Relaxed crystal structures

BaCdTl (Pnma), relaxed in r2SCAN:
{"group": "Pnma", "cell": {"a": 8.496, "b": 5.252, "c": 8.904}, "sites": [["Ba", "4c", 0.0002, 0.25, 0.2113], ["Cd", "4c", 0.307, 0.25, 0.9155], ["Tl", "4c", 0.1942, 0.25, 0.5859]]}

SrCdTl (Pnma), relaxed in r2SCAN:
{"group": "Pnma", "cell": {"a": 8.033, "b": 5.076, "c": 8.765}, "sites": [["Sr", "4c", -0.0006, 0.25, 0.2143], ["Cd", "4c", 0.3004, 0.25, 0.9166], ["Tl", "4c", 0.204, 0.25, 0.5871]]}

BaCdTl (P-62m), relaxed in r2SCAN:
{"group": "P-62m", "cell": {"a": 8.196, "c": 5.105}, "sites": [["Ba", "3f", 0.5733, 0, 0], ["Cd", "3g", 0.2325, 0, 0.5], ["Tl", "1a", 0, 0, 0], ["Tl", "2d", "1/3", "2/3", 0.5]]}

KCdTl (Pnma), relaxed in r2SCAN:
{"group": "Pnma", "cell": {"a": 8.666, "b": 5.29, "c": 8.586}, "sites": [["K", "4c", 0.0026, 0.25, 0.1809], ["Cd", "4c", 0.3162, 0.25, 0.9026], ["Tl", "4c", 0.1677, 0.25, 0.5786]]}

BaCd2Tl2 (I4/mmm), relaxed in r2SCAN:
{"group": "I4/mmm", "cell": {"a": 4.926, "c": 12.469}, "sites": [["Ba", "2a", 0, 0, 0], ["Cd", "4d", 0, 0.5, 0.25], ["Tl", "4e", 0, 0, 0.3804]]}
